Relaxed surfaces of NiSc (Cmcm)

Miller indices refer to the conventional cell with roughly a = 3.2 Å, b = 9.7 Å, c = 4.2 Å. A slab's termination, or an adsorbate's site, needn't be the most stable one. Unless it was free, the lattice is the bulk crystal's, which may come from another functional.

A (111) slab (12 Ni and 12 Sc atoms), relaxed in r2SCAN:
24
Lattice="4.9835 0 0 -1.1263 5.212 0 0 0 28.3314" pbc="T T F"
Sc 1.762 3.447 7.603
Ni 1.73 0.8 7.861
Sc 4.21 1.228 8.191
Ni -0.722 4 8.354
Ni 0.725 2.501 9.804
Sc 1.837 0.017 10.213
Sc 3.2 3.082 10.621
Ni 4.352 0.608 10.801
Ni -0.473 4.491 12.487
Sc 0.669 2.021 12.611
Sc 2.058 5.061 13.197
Ni 3.182 2.569 13.33
Ni 4.533 1.252 15.001
Sc -0.453 3.972 15.134
Sc 2.062 1.8 15.721
Ni 2.077 4.542 15.845
Ni 3.363 3.213 17.531
Sc 4.514 0.739 17.71
Sc 0.894 3.804 18.119
Ni 2.006 1.32 18.528
Ni 2.327 5.033 19.977
Sc 3.504 2.593 20.14
Ni 1.001 3.021 20.47
Sc 0.968 0.374 20.729

A (121) slab (20 Ni and 20 Sc atoms), relaxed in r2SCAN:
40
Lattice="5.3324 0 0 -1.1218 10.7374 0 0 0 25.6007" pbc="T T F"
Sc 0.711 1.694 7.674
Sc 4.384 4.638 7.76
Ni 1.591 3.993 7.912
Ni 3.334 2.306 8.05
Ni 2.927 8.749 8.728
Sc 1.78 6.359 8.808
Sc 0.294 9.276 8.93
Ni 4.429 6.886 9.071
Ni -0.212 2.906 9.625
Sc 3.982 0.418 9.841
Ni 1.33 0.883 10.034
Sc 2.423 3.333 10.17
Ni 0.759 7.584 10.851
Sc -0.26 5.175 11.005
Sc 3.408 8.13 11.149
Ni 2.407 5.727 11.332
Ni 2.867 1.525 12.026
Sc 0.707 9.897 12.147
Sc 0.219 2.079 12.219
Ni 3.355 10.441 12.461
Ni 4.014 6.298 13.14
Sc 2.939 3.922 13.381
Sc 1.329 6.841 13.453
Ni 0.29 4.476 13.574
Ni 0.751 0.274 14.268
Sc 3.961 8.609 14.451
Sc 3.418 0.826 14.596
Ni 1.277 9.154 14.75
Sc 0.735 2.668 15.43
Ni 1.827 5.118 15.566
Sc 4.509 5.584 15.76
Ni 3.37 3.095 15.976
Ni 2.94 9.853 16.53
Sc 1.743 7.463 16.67
Sc 0.256 10.38 16.793
Ni 4.442 7.99 16.873
Ni -0.176 3.696 17.551
Ni 1.567 2.009 17.689
Sc 4.106 1.364 17.841
Sc 2.447 4.308 17.927

A (130) slab (14 Ni and 14 Sc atoms), relaxed in r2SCAN:
28
Lattice="4.1482 0 0 0 6.8766 0 0 0 29.6642" pbc="T T F"
Ni 3.111 6.231 7.748
Sc 3.111 1.907 7.875
Sc 1.037 4.734 8.181
Ni 1.037 0.465 8.562
Ni 3.111 3.892 9.529
Sc 3.111 6.513 10.155
Sc 1.037 2.297 10.424
Ni 1.037 4.877 10.755
Ni 3.111 1.494 12.068
Sc 3.111 4.091 12.314
Sc 1.037 6.735 12.756
Ni 1.037 2.476 13.055
Ni 3.111 5.922 14.285
Sc 3.111 1.652 14.673
Sc 1.037 4.285 14.991
Ni 1.037 0.016 15.379
Ni 3.111 3.461 16.609
Sc 3.111 6.079 16.908
Sc 1.037 1.846 17.351
Ni 1.037 4.443 17.596
Ni 3.111 1.06 18.909
Sc 3.111 3.641 19.24
Sc 1.037 6.301 19.509
Ni 1.037 2.045 20.135
Ni 3.111 5.472 21.102
Sc 3.111 1.203 21.483
Sc 1.037 4.03 21.789
Ni 1.037 6.583 21.916

A (131) slab (14 Ni and 14 Sc atoms), relaxed in r2SCAN:
28
Lattice="5.3324 0 0 -2.1744 6.1086 0 0 0 27.5958" pbc="T T F"
Sc 0.673 2.72 7.541
Ni 3.329 3.176 7.971
Ni 1.67 4.954 7.982
Sc -0.9 5.496 8.187
Sc 3.908 1.041 9.422
Ni 1.25 1.458 9.735
Ni -0.302 3.482 9.729
Sc 2.336 3.887 10.192
Sc -0.307 5.508 11.459
Ni 2.881 1.771 11.731
Ni 2.37 5.995 11.826
Sc 0.236 2.252 12.106
Sc 2.91 3.846 13.477
Ni 0.814 0.143 13.752
Ni 0.239 4.297 13.844
Sc 3.475 0.594 14.119
Sc 0.817 2.189 15.49
Ni 1.841 4.554 15.77
Ni 3.504 2.67 15.865
Sc -0.815 5.041 16.137
Sc 4.049 0.553 17.403
Ni 1.355 0.958 17.867
Ni -0.198 2.982 17.861
Sc 2.477 3.399 18.174
Sc -0.222 5.053 19.409
Ni 3.056 1.265 19.625
Ni 2.54 5.595 19.614
Sc 0.38 1.72 20.054

A (110) slab (10 Ni and 10 Sc atoms), relaxed in r2SCAN:
20
Lattice="4.1482 0 0 0 4.9835 0 0 0 29.7949" pbc="T T F"
Sc 3.111 1.784 7.591
Ni 3.111 4.289 8.481
Ni 1.037 0.692 8.733
Sc 1.037 3.164 9.699
Sc 3.111 0.692 10.596
Ni 3.111 3.218 11.473
Ni 1.037 4.539 11.977
Sc 1.037 2.066 12.872
Sc 3.111 4.538 13.751
Ni 3.111 2.07 14.658
Ni 1.037 3.392 15.137
Sc 1.037 0.924 16.044
Sc 3.111 3.396 16.923
Ni 3.111 0.923 17.817
Ni 1.037 2.244 18.322
Sc 1.037 4.769 19.199
Sc 3.111 2.298 20.096
Ni 3.111 4.77 21.062
Ni 1.037 1.173 21.314
Sc 1.037 3.677 22.204
